Relaxed structures: I4/mmm Ba2ZrS4(001) on Fd-3m Ge(111)

3 cells of Ba2ZrS4(001) on 5 of Ge(111), with [1-10] along [1-21]; the film is strained by −1.2% and −4.9% in the plane and +1.9% along its normal. The learned potential PET-MAD placed the film on the substrate, for up to three pairs of terminations. DFT then relaxed up to 6 Å on each side of the interface, with the rest of the substrate held and the rest of the film rigid, and the same atoms of each slab alone.

The interface (18 Ba, 70 Ge, 5 H, 36 S and 9 Zr atoms), relaxed in r2SCAN+rVV10:
138
Lattice="0 6.9296 0 -10.002 -3.4648 0 0 0 60.48" pbc="T T F"
H -7.991 -2.309 7.161
H -9.992 1.156 7.161
H -5.991 1.156 7.161
H -1.99 1.156 7.161
H -3.99 4.621 7.161
Ge -7.993 -2.308 8.703
Ge -9.993 1.157 8.703
Ge -5.992 1.157 8.703
Ge -1.992 1.157 8.703
Ge -3.992 4.622 8.703
Ge -9.994 -1.153 9.482
Ge -5.993 -1.153 9.482
Ge -7.994 2.312 9.482
Ge -3.993 2.312 9.482
Ge -1.992 5.776 9.482
Ge -9.995 -1.154 11.927
Ge -5.994 -1.154 11.927
Ge -7.994 2.31 11.927
Ge -3.993 2.311 11.927
Ge -1.993 5.775 11.927
Ge -7.995 0 12.749
Ge -3.994 0 12.749
Ge -9.995 3.465 12.749
Ge -5.994 3.465 12.749
Ge -1.993 3.465 12.749
Ge -8.002 0 15.198
Ge -4.001 0 15.198
Ge 0 0 15.198
Ge -6.001 3.465 15.198
Ge -2 3.465 15.198
Ge -8.002 -2.31 16.015
Ge -6.001 1.155 16.015
Ge -2 1.155 16.015
Ge -4.001 4.62 16.015
Ge 0 4.62 16.015
Ge -8.002 -2.31 18.465
Ge -6.001 1.155 18.465
Ge -2 1.155 18.465
Ge -4.001 4.62 18.465
Ge 0 4.62 18.465
Ge -6.001 -1.155 19.282
Ge -8.002 2.31 19.282
Ge -4.001 2.31 19.282
Ge 0 2.31 19.282
Ge -2 5.775 19.282
Ge -6.001 -1.155 21.732
Ge -8.002 2.31 21.732
Ge -4.001 2.31 21.732
Ge 0 2.31 21.732
Ge -2 5.775 21.732
Ge -8.002 0 22.548
Ge -4.001 0 22.548
Ge 0 0 22.548
Ge -6.001 3.465 22.548
Ge -2 3.465 22.548
Ge -9.982 -3.45 25.02
Ge -7.999 -0.013 25.004
Ge -4.024 0.017 25.02
Ge -6.005 3.454 25.003
Ge -2.001 3.486 24.998
Ge -9.992 1.157 25.789
Ge -2.001 1.174 25.782
Ge -4.013 4.623 25.79
Ge -7.975 -2.302 25.875
Ge -6.032 1.163 25.871
Ge -1.998 1.135 28.249
Ge -3.928 4.598 28.237
Ge -0.072 4.598 28.236
Ge -7.997 -2.265 28.368
Ge -6.003 1.201 28.363
Ge -5.886 -1.141 29.122
Ge -8.116 2.322 29.123
Ge -3.943 2.318 29.105
Ge -0.058 2.319 29.106
Ge -2 5.785 29.105
S -5.489 -1.077 31.403
S -8.518 2.387 31.404
S -2 2.596 31.94
Ba -8.686 -0.936 32.137
Ba -5.318 2.531 32.137
Ba -2 5.95 32.291
S -6.987 0.795 34.332
S -7.018 4.26 34.341
S -0.301 0.748 34.438
S -3.7 0.751 34.448
Zr -2.001 2.51 34.378
S -3.709 4.26 34.504
S -0.295 4.257 34.516
Zr -5.358 -0.955 34.762
Zr -8.646 2.508 34.762
Ba -8.668 -0.947 36.858
Ba -5.334 2.517 36.858
Ba -2 5.982 36.858
S -5.336 -0.95 37.168
S -8.67 2.514 37.168
S -2.002 2.514 37.168
S -8.67 -0.952 39.96
S -5.336 2.513 39.96
S -2.002 5.978 39.96
Ba -5.334 -0.947 40.27
Ba -8.668 2.518 40.27
Ba -2.001 2.518 40.27
Zr -8.67 -0.948 42.58
S -7.003 0.785 42.578
S -3.668 0.785 42.576
S -0.335 0.785 42.578
Zr -5.336 2.517 42.58
S -7.002 4.25 42.576
S -3.67 4.25 42.578
S -0.334 4.25 42.576
Zr -2.002 5.982 42.58
Ba -5.334 -0.947 44.887
Ba -8.668 2.517 44.887
Ba -2 2.517 44.887
S -8.67 -0.95 45.197
S -5.336 2.514 45.197
S -2.002 5.979 45.197
S -5.336 -0.952 47.989
S -8.67 2.513 47.989
S -2.002 2.513 47.989
Ba -8.668 -0.947 48.298
Ba -5.334 2.518 48.298
Ba -2.001 5.983 48.298
Zr -5.335 -0.95 50.636
S -7.009 0.775 50.597
S -3.67 0.781 50.601
S -0.341 0.775 50.597
Zr -8.669 2.515 50.636
Zr -2.001 2.515 50.636
S -7.004 4.246 50.601
S -3.675 4.24 50.597
S -0.336 4.246 50.601
Ba -8.666 -0.951 52.816
Ba -5.332 2.513 52.816
Ba -1.998 5.978 52.816
S -5.334 -0.955 53.214
S -8.668 2.51 53.214
S -2 2.51 53.214

The strained slab of I4/mmm Ba2ZrS4(001) alone (18 Ba, 36 S and 9 Zr atoms), relaxed in r2SCAN+rVV10:
63
Lattice="0 6.9296 0 -10.002 -3.4648 0 0 0 34.56" pbc="T T F"
S -5.334 -0.931 6.629
S -8.668 2.534 6.629
S -2 2.534 6.629
Ba -8.667 -0.928 7.017
Ba -5.333 2.537 7.017
Ba -1.999 6.002 7.017
Zr -5.335 -0.929 9.207
Zr -8.669 2.536 9.207
Zr -2.001 2.536 9.207
S -7 0.804 9.259
S -3.666 0.802 9.258
S -0.332 0.804 9.259
S -7 4.267 9.258
S -3.666 4.269 9.259
S -0.332 4.267 9.258
Ba -8.667 -0.927 11.561
Ba -5.333 2.538 11.561
Ba -1.999 6.003 11.561
S -5.335 -0.93 11.871
S -8.669 2.535 11.871
S -2.002 2.535 11.871
S -8.669 -0.931 14.663
S -5.335 2.534 14.663
S -2.002 5.998 14.663
Ba -5.334 -0.926 14.973
Ba -8.668 2.538 14.973
Ba -2 2.538 14.973
Zr -8.669 -0.927 17.283
S -7.003 0.806 17.281
S -3.667 0.805 17.279
S -0.335 0.806 17.281
Zr -5.335 2.537 17.283
S -7.001 4.27 17.279
S -3.669 4.27 17.281
S -0.333 4.27 17.279
Zr -2.001 6.002 17.283
Ba -5.333 -0.927 19.59
Ba -8.667 2.538 19.59
Ba -1.999 2.538 19.59
S -8.669 -0.93 19.9
S -5.335 2.535 19.9
S -2.002 6 19.9
S -5.335 -0.931 22.692
S -8.669 2.534 22.692
S -2.002 2.534 22.692
Ba -8.668 -0.926 23.002
Ba -5.334 2.538 23.002
Ba -2 6.003 23.002
Zr -5.334 -0.929 25.34
S -7.008 0.796 25.3
S -3.669 0.802 25.304
S -0.34 0.796 25.3
Zr -8.668 2.536 25.34
Zr -2 2.536 25.34
S -7.003 4.266 25.304
S -3.674 4.261 25.3
S -0.335 4.266 25.304
Ba -8.665 -0.931 27.519
Ba -5.332 2.534 27.519
Ba -1.998 5.999 27.519
S -5.333 -0.934 27.917
S -8.667 2.531 27.917
S -1.999 2.531 27.917
